Relaxed surfaces of SrCa3P2I2 (R-3m)

Miller indices refer to the conventional cell with roughly a = 8.6 Å, c = 22.6 Å. A slab's termination, or an adsorbate's site, needn't be the most stable one. Unless it was free, the lattice is the bulk crystal's, which may come from another functional.

A (0001) slab (12 Ca, 8 I, 8 P and 4 Sr atoms), relaxed in r2SCAN with the first 12 atoms held:
32
Lattice="8.7218 0 0 -4.3609 7.5533 0 0 0 30.5493" pbc="T T F"
Ca -2.167 3.785 12.876
Ca 2.167 3.785 12.876
Ca 0 7.537 12.876
Sr 0 0 13.054
I 2.18 1.259 15.275
I 6.541 1.259 15.275
I 0 5.036 15.275
I 4.361 5.036 15.275
Sr 4.361 2.518 17.495
Ca 0 2.534 17.673
Ca -2.167 6.286 17.673
Ca 2.167 6.286 17.673
I 2.295 3.469 7.88
I 6.427 3.469 7.88
Sr 0 4.929 9.795
Ca 4.361 4.875 10.036
Ca 2.174 1.357 10.207
Ca 6.548 1.357 10.207
P -2.181 6.302 11.389
P 2.181 6.302 11.389
P 0 2.535 11.565
P 4.361 2.498 11.616
P -2.152 3.803 18.998
P 2.152 3.803 18.998
P 4.361 7.528 19.091
P 0 7.526 19.151
Ca 4.361 4.923 20.333
Ca 2.19 1.378 20.488
Ca 6.531 1.378 20.488
Sr 0 4.935 20.663
I 4.361 2.693 22.561
I 0 2.275 22.68

A (10-14) slab (18 Ca, 12 I, 12 P and 6 Sr atoms), relaxed in r2SCAN:
48
Lattice="8.7218 0 0 0 12.6017 0 0 0 29.0205" pbc="T T F"
I 6.857 9.985 7.686
P 1.798 3.981 7.778
Ca 2.07 6.558 8.208
Ca 6.683 7.038 8.312
Sr 4.066 3.708 9.395
Ca 0.192 3.879 9.864
P 4.422 6.772 9.85
I 4.386 0.499 10.103
P 8.707 6.855 10.117
I 8.721 0.507 10.175
Sr 4.456 9.828 10.205
Ca 8.633 9.78 10.49
Ca 2.25 7.025 11.854
Ca 6.504 6.969 11.939
I 6.486 3.61 12.12
P 2.204 9.82 12.196
I 2.297 3.623 12.291
P 6.505 9.795 12.319
Ca 2.169 0.09 12.592
Ca 6.556 0.096 12.616
Ca 4.34 10.043 14.109
Sr 0.004 9.925 14.287
P 0.01 0.264 14.51
P 4.353 0.264 14.51
I 0.025 6.565 14.51
I 4.356 6.565 14.51
Sr 0.004 3.205 14.733
Ca 4.34 3.087 14.912
Ca 2.169 0.439 16.429
Ca 6.556 0.432 16.405
P 6.505 3.335 16.702
I 2.297 9.507 16.729
P 2.204 3.31 16.824
I 6.486 9.521 16.901
Ca 6.504 6.161 17.082
Ca 2.25 6.105 17.167
Ca 8.633 3.35 18.53
I 8.721 0.022 18.845
Sr 4.456 3.303 18.816
I 4.386 0.029 18.917
P 8.707 6.276 18.903
P 4.422 6.359 19.17
Ca 0.192 9.251 19.156
Sr 4.066 9.422 19.626
Ca 6.683 6.092 20.708
Ca 2.07 6.572 20.812
P 1.798 9.15 21.242
I 6.857 3.145 21.334

A (0001) slab (12 Ca, 8 I, 8 P and 4 Sr atoms), relaxed in r2SCAN with the first 12 atoms held:
32
Lattice="8.7218 0 0 -4.3609 7.5533 0 0 0 28.3289" pbc="T T F"
I 0 0 13.054
I 4.361 0 13.054
I -2.18 3.777 13.054
I 2.18 3.777 13.054
Sr 0 5.036 15.275
Ca 2.167 1.251 15.452
Ca 6.555 1.251 15.452
Ca 4.361 5.051 15.452
P 0 2.518 16.842
P 4.361 2.518 16.842
P -2.18 6.294 16.842
P 2.18 6.294 16.842
Sr 0 0 7.706
Ca -2.107 3.819 8.095
Ca 2.107 3.819 8.095
Ca 0 7.469 8.095
P 2.157 1.245 9.258
P 6.565 1.245 9.258
P 4.361 5.063 9.258
P 0 5.036 9.49
Ca 0 2.464 10.854
Sr 4.361 2.518 10.906
Ca -2.227 6.321 10.854
Ca 2.227 6.321 10.854
Ca 4.361 0.021 18.54
Ca 2.198 3.766 18.54
Ca 6.524 3.766 18.54
Sr 0 0 18.707
I 0 5.036 20.361
I 2.294 1.325 20.503
I 6.428 1.325 20.503
I 4.361 4.904 20.503

A (0001) slab (12 Ca, 8 I, 8 P and 4 Sr atoms), relaxed in r2SCAN with the first 12 atoms held:
32
Lattice="8.7218 0 0 -4.3609 7.5533 0 0 0 28.3289" pbc="T T F"
I 0 0 13.054
I 4.361 0 13.054
I -2.18 3.777 13.054
I 2.18 3.777 13.054
Sr 0 5.036 15.275
Ca 2.167 1.251 15.452
Ca 6.555 1.251 15.452
Ca 4.361 5.051 15.452
P 0 2.518 16.842
P 4.361 2.518 16.842
P -2.18 6.294 16.842
P 2.18 6.294 16.842
Sr 0 0 7.704
Ca -2.157 3.79 8.081
Ca 2.157 3.79 8.081
Ca 0 7.526 8.081
P 2.156 1.245 9.281
P 6.566 1.245 9.281
P 4.361 5.064 9.281
P 0 5.036 9.396
Ca 0 2.475 10.84
Ca -2.218 6.316 10.84
Ca 2.218 6.316 10.84
Sr 4.361 2.518 10.928
Ca 4.361 0.016 18.548
Ca 2.195 3.768 18.548
Ca 6.527 3.768 18.548
Sr 0 0 18.71
I 0 5.036 20.371
I 2.294 1.324 20.506
I 6.428 1.324 20.506
I 4.361 4.905 20.506

A (01-12) slab (12 Ca, 8 I, 8 P and 4 Sr atoms), relaxed in r2SCAN with the first 16 atoms held:
32
Lattice="8.7218 0 0 0 9.0957 0 0 0 25.3873" pbc="T T F"
Ca 2.194 2.224 10.825
Ca 6.528 2.224 10.825
P 0 0.366 11.111
P 4.361 0.366 11.111
I 0 4.914 11.111
I 4.361 4.914 11.111
Ca 2.194 7.604 11.397
Ca 6.528 7.604 11.397
Ca 0 0.12 13.99
Sr 4.361 0.277 14.075
I 2.18 2.823 14.256
I 6.541 2.823 14.256
P 2.18 7.371 14.256
P 6.541 7.371 14.256
Sr 0 5.369 14.437
Ca 4.361 5.526 14.522
Sr 0 4.408 7.779
I 2.186 6.996 7.817
I 6.536 6.996 7.817
P 2.183 2.505 8.013
P 6.539 2.505 8.013
Ca 4.361 4.235 7.978
Sr 4.361 0.489 8.102
Ca 0 0.671 8.281
Ca 2.158 7.087 17.103
Ca 6.564 7.087 17.103
P 4.361 5.233 17.327
I 0 0.72 17.435
P 0 5.199 17.423
Ca 2.191 3.462 17.463
Ca 6.53 3.462 17.463
I 4.361 0.779 17.622

A (02-27) slab (30 Ca, 20 I, 20 P and 10 Sr atoms), relaxed in r2SCAN with the first 28 atoms held:
80
Lattice="8.7218 0 0 4.3609 23.2405 0 0 0 27.7091" pbc="T T F"
Ca 2.167 6.244 11.62
Ca 6.555 6.244 11.62
Ca 8.722 17.847 11.636
Sr 4.361 17.974 11.76
I 4.361 8.756 12.624
I 8.722 8.756 12.624
I 6.541 20.376 12.624
I 10.902 20.376 12.624
Sr 8.722 22.779 13.487
Ca 2.167 11.268 13.627
Ca 6.555 11.268 13.627
Ca 4.361 22.906 13.611
P 2.18 1.514 13.855
P 6.541 1.514 13.855
P 4.361 13.134 13.855
P 8.722 13.134 13.855
Ca 4.361 3.362 14.098
Ca 6.555 15.001 14.082
Ca 10.889 15.001 14.082
Sr 8.722 3.49 14.222
I 2.18 5.892 15.085
I 6.541 5.892 15.085
I 4.361 17.512 15.085
I 8.722 17.512 15.085
Sr 4.361 8.294 15.949
Ca 8.722 8.422 16.073
Ca 6.555 20.024 16.089
Ca 10.889 20.024 16.089
I 8.718 15.05 7.554
I 6.282 3.1 7.701
Sr 8.627 5.331 8.512
Ca 6.651 17.208 8.749
Ca 10.789 17.206 8.749
Ca 4.476 5.489 8.787
P 2.188 7.221 8.947
P 4.357 18.974 8.92
P 6.576 7.356 9.038
P 8.72 19.09 9.118
Sr 4.347 9.18 9.263
Ca 8.777 8.974 9.424
Ca 6.501 20.739 9.408
Ca 10.937 20.743 9.398
I 4.295 0.044 10.019
I 8.72 0.007 10.132
I 6.502 11.629 10.101
I 10.896 11.598 10.078
Sr 8.717 14.038 10.886
Ca 6.528 2.514 11.069
Ca 2.176 2.48 11.234
Ca 4.368 14.123 11.221
P 8.731 4.356 11.341
P 4.345 4.381 11.423
P 6.529 15.998 11.37
P 10.916 15.99 11.367
P 2.171 10.272 16.329
P 6.551 10.265 16.327
P 4.344 21.9 16.292
P 8.73 21.902 16.365
Ca 6.519 0.548 16.475
Ca 2.183 0.514 16.64
Ca 4.366 12.102 16.653
Sr 8.717 12.27 16.673
I 4.375 2.996 17.551
I 6.55 14.659 17.611
I 10.864 14.677 17.639
I 8.677 3.035 17.717
Ca 2.127 5.542 18.315
Ca 6.583 5.548 18.306
Ca 8.774 17.296 18.279
Sr 4.346 17.078 18.452
P 4.355 7.149 18.702
P 8.719 7.364 18.709
P 6.572 18.912 18.671
P 10.912 19.045 18.761
Ca 2.319 9.083 18.943
Ca 6.396 9.081 18.944
Ca 4.474 20.78 18.921
Sr 8.625 20.934 19.197
I 4.359 11.359 19.956
I 6.283 23.17 20.007
